Relaxed surfaces of BaCaPd3PtTl2In2 (Pm)

Miller indices refer to the conventional cell with roughly a = 4.8 Å, b = 4.5 Å, c = 10.8 Å, beta = 95.0°. A slab's termination, or an adsorbate's site, needn't be the most stable one. Unless it was free, the lattice is the bulk crystal's, which may come from another functional.

A (001) slab (4 Ba, 4 Ca, 8 In, 12 Pd, 4 Pt and 8 Tl atoms), relaxed in PBEsol with the first 24 atoms held:
40
Lattice="4.978 0 0 0 9.1961 0 0 0 36.4056" pbc="T T F"
Ca 3.223 2.299 12.048
Ca 3.223 6.897 12.048
In 0.812 0 13.292
In 0.812 4.598 13.292
Pd 3.279 0 14.238
Pd 3.279 4.598 14.238
Pt 4.912 2.299 14.423
Pt 4.912 6.897 14.423
In 2.428 2.299 15.503
In 2.428 6.897 15.503
Ba 0.018 0 16.925
Ba 0.018 4.598 16.925
Pd 2.434 2.299 18.203
Pd 2.434 6.897 18.203
Tl 4.898 2.299 19.573
Tl 4.898 6.897 19.573
Tl 2.52 0 19.799
Tl 2.52 4.598 19.799
Pd 0.061 0 21.063
Pd 0.061 4.598 21.063
Ca 1.885 2.299 22.351
Ca 1.885 6.897 22.351
In 4.452 0 23.595
In 4.452 4.598 23.595
Tl 4.843 2.299 8.341
Pd 2.321 2.299 9.316
Tl 3.243 4.836 9.581
Tl 3.243 8.958 9.581
Tl 0.752 6.897 9.773
Pd 0.769 0.392 10.663
Pd 0.769 4.206 10.663
Pd 1.948 0.059 24.55
Pd 1.948 4.539 24.55
Pt 3.55 6.897 24.696
Pt 3.593 2.299 24.856
In 1.061 6.897 25.593
In 1.084 2.299 25.862
Ba 3.631 4.809 27.225
Ba 3.631 8.985 27.225
Pd 1.075 6.897 28.164

A (101) slab (3 Ba, 3 Ca, 6 In, 9 Pd, 3 Pt and 6 Tl atoms), relaxed in PBEsol with the first 12 atoms held:
30
Lattice="4.5981 0 0 0 12.0846 0 0 0 28.3488" pbc="T T F"
Ba 0 0.018 11.961
Ca 2.299 5.851 12.144
In 2.299 2.49 13.272
Pd 0 4.013 13.337
Tl 2.299 9.794 13.262
Pd 0 8.597 14.16
Pd 2.299 0.192 14.689
Pt 2.299 4.71 14.826
In 0 6.132 14.983
Tl 0 10.96 15.596
Ba 0 2.62 16.205
Ca 2.299 8.453 16.388
Ca 2.299 4.113 8.611
Tl 2.299 7.42 8.965
In 2.299 11.884 9.012
Pd 0 1.301 9.133
Pd 0 5.933 9.764
Pt 2.299 2.075 10.509
Pd 2.299 9.684 10.5
In 0 3.486 10.786
Tl 0 8.327 11.283
In 2.299 5.196 17.463
Tl 2.299 0.216 17.616
Pd 0 6.744 17.584
Pd 0 11.066 18.329
Pd 2.299 2.872 18.832
Pt 2.299 7.335 19.12
In 0 8.729 19.491
Tl 0 1.454 19.677
Ba 0 5.116 20.171

A (013) slab (4 Ba, 4 Ca, 8 In, 12 Pd, 4 Pt and 8 Tl atoms), relaxed in PBEsol with the first 15 atoms held:
40
Lattice="4.978 0 0 -1.3378 17.2171 0 0 0 27.8543" pbc="T T F"
Pd 0.061 9.838 11.665
Pd 1.942 15.603 11.7
Tl -0.08 7.105 11.847
Pt 3.575 13.872 13.223
Tl 2.52 5.397 13.403
Pd 2.434 2.6 13.5
In -0.526 11.353 13.693
Ba -1.32 17.211 13.852
Ca 1.885 8.767 14.072
In 1.09 14.518 14.089
Pd 0.061 6.154 14.416
Pd 1.942 11.919 14.451
Tl -0.08 3.421 14.598
Pt 3.575 10.188 15.975
Tl 2.52 1.713 16.155
Tl 3.259 14.25 8.042
Ca 1.121 16.568 8.847
Tl 0.122 10.862 8.938
Pd 2.631 11.686 8.874
Pd 0.743 13.67 8.969
Pt 0.013 0.297 10.538
Tl 2.571 9.305 10.513
Pd 2.415 6.601 11.013
In -0.536 14.922 10.955
Ba -0.005 3.592 11.086
In 2.478 1.014 11.41
Ca 1.789 12.445 11.472
Pd 1.103 16.157 16.197
In -0.493 7.69 16.401
Ba 3.669 13.568 16.525
Ca 1.892 5.263 16.603
In 1.103 10.787 16.819
Pd 0.076 2.571 17.181
Pd 2.005 8.228 17.348
Tl 3.614 17.052 17.416
Pt 3.867 6.245 18.601
In 3.287 3.492 18.969
Pd 0.829 4.32 19.109
Ba 3.958 9.406 19.303
In 1.412 6.817 19.596
